Relaxed surfaces of ZnSc6MgTi8N16 (P222)

Miller indices refer to the conventional cell with roughly a = 6.1 Å, b = 6.1 Å, c = 8.7 Å. A slab's termination, or an adsorbate's site, needn't be the most stable one. Unless it was free, the lattice is the bulk crystal's, which may come from another functional.

A (110) slab (3 Mg, 48 N, 18 Sc, 24 Ti and 3 Zn atoms), relaxed in r2SCAN with the first 32 atoms held:
96
Lattice="8.6599 0 0 0 8.682 0 0 0 25.7542" pbc="T T F"
Ti 2.168 0 11.798
Ti 6.498 0 11.798
N 2.168 2.111 11.798
N 6.498 2.121 11.798
Sc 0.014 2.166 11.816
Sc 4.322 2.166 11.78
Mg 2.168 4.341 11.798
Sc 6.498 4.341 11.798
N 0.014 4.393 11.8
N 4.321 4.393 11.795
Ti 0.009 6.509 11.796
Ti 4.327 6.509 11.8
N 2.168 6.571 11.798
N 6.498 6.561 11.798
N 0.007 8.627 11.799
N 4.329 8.627 11.796
Zn 0.004 0 13.963
Sc 4.334 0 13.963
N 2.167 0.055 13.959
N 6.5 0.055 13.967
Ti 2.171 2.173 13.957
N 4.334 2.219 13.963
Ti 6.497 2.173 13.969
N 0.004 2.256 13.963
Ti 0.004 4.341 13.963
N 2.166 4.289 13.951
Ti 4.334 4.341 13.963
N 6.501 4.289 13.974
N 0.004 6.426 13.963
Sc 2.151 6.516 13.952
N 4.334 6.463 13.963
Sc 6.517 6.516 13.974
Sc 8.646 2.16 7.439
Sc 2.167 4.383 7.442
N 4.329 8.605 7.422
N 2.171 2.093 7.492
N 6.493 2.061 7.516
Sc 4.348 2.159 7.472
N 4.337 4.43 7.498
Mg 6.494 4.387 7.453
N 8.656 4.426 7.477
N 2.178 6.595 7.462
N 6.488 6.617 7.465
N 0.004 8.608 7.454
Ti 8.64 6.537 7.637
Ti 4.35 6.541 7.653
Ti 2.195 8.656 7.656
Ti 6.469 8.656 7.66
N 2.174 0.039 9.61
N 6.489 0.039 9.61
Zn 4.332 0.057 9.648
N 0.005 2.208 9.583
Ti 2.145 2.224 9.632
N 4.33 2.238 9.578
Ti 6.519 2.229 9.625
N 2.172 4.297 9.59
Ti 4.349 4.312 9.634
N 6.489 4.296 9.62
Ti 8.649 4.319 9.621
N 4.332 6.449 9.607
N 0.002 6.483 9.615
Sc 0.002 0.025 9.657
Sc 2.175 6.475 9.675
Sc 6.49 6.474 9.662
Sc 0 2.123 16.086
Sc 4.339 2.131 16.103
Sc 2.168 4.368 16.101
N 4.355 4.378 16.142
Mg 6.503 4.371 16.099
Ti 0.008 6.566 16.145
Ti 4.332 6.558 16.135
N 4.34 8.633 16.124
Ti 2.188 8.659 16.139
Ti 6.478 8.655 16.126
N 2.17 2.141 16.153
N 6.499 2.135 16.158
N 8.646 4.38 16.155
N 2.166 6.553 16.184
N 6.503 6.563 16.185
N 0.001 8.634 16.205
Ti 2.201 2.204 18.131
Ti 6.475 2.207 18.116
Ti 4.363 4.318 18.099
Ti 8.64 4.316 18.112
N 4.338 6.353 18.234
Sc 0.003 0.044 18.339
N 2.188 0.079 18.299
Zn 4.338 0.075 18.283
N 6.481 0.083 18.283
N 4.339 2.297 18.301
N 8.654 2.252 18.305
N 2.161 4.264 18.304
N 6.504 4.263 18.298
N 0 6.433 18.276
Sc 2.2 6.514 18.324
Sc 6.47 6.515 18.302

A (001) slab (2 Mg, 32 N, 12 Sc, 16 Ti and 2 Zn atoms), relaxed in r2SCAN with the first 32 atoms held:
64
Lattice="6.1221 0 0 0 6.1248 0 0 0 30.2084" pbc="T T F"
Ti 0 0 11.846
Mg 3.061 0 11.846
N 4.585 1.521 11.794
Sc 0 3.062 11.846
Ti 3.061 3.062 11.846
N 1.537 4.604 11.794
N 1.537 1.521 11.898
N 4.585 4.604 11.898
N 0 0 13.931
Ti 1.536 1.529 14.014
Sc 4.596 1.511 14.021
N 3.061 3.062 13.968
Sc 1.526 4.614 14.021
Ti 4.586 4.596 14.014
N 3.061 0 14.076
N 0 3.062 14.066
N 1.532 1.528 16.132
N 4.59 4.597 16.132
Zn 0 0 16.187
Ti 3.061 0 16.187
N 4.59 1.528 16.242
Ti 0 3.062 16.187
Sc 3.061 3.062 16.187
N 1.532 4.597 16.242
N 3.061 0 18.298
N 0 3.062 18.308
N 0 0 18.443
Sc 1.526 1.511 18.353
Ti 4.586 1.529 18.36
N 3.061 3.062 18.406
Ti 1.536 4.596 18.36
Sc 4.596 4.614 18.353
Zn 0 0 7.495
N 1.528 1.534 7.466
Sc 3.061 3.062 7.477
N 4.594 4.591 7.466
Ti 3.061 0 7.63
N 4.576 1.534 7.559
Ti 0 3.062 7.637
N 1.546 4.591 7.559
N 3.061 0 9.581
N 0 3.062 9.604
Sc 1.528 1.511 9.692
Ti 4.604 1.532 9.66
N 3.061 3.062 9.689
Ti 1.518 4.593 9.66
Sc 4.594 4.614 9.692
N 0 0 9.77
Ti 0 0 20.54
Mg 3.061 0 20.513
N 4.585 1.52 20.514
Sc 0 3.062 20.499
Ti 3.061 3.062 20.526
N 1.537 4.605 20.514
N 1.54 1.518 20.587
N 4.582 4.606 20.587
Ti 1.553 1.52 22.539
Ti 4.569 4.605 22.539
N 0 0 22.66
Sc 4.591 1.528 22.691
N 0 3.062 22.726
N 3.061 3.062 22.663
Sc 1.532 4.597 22.691
N 3.061 0 22.76
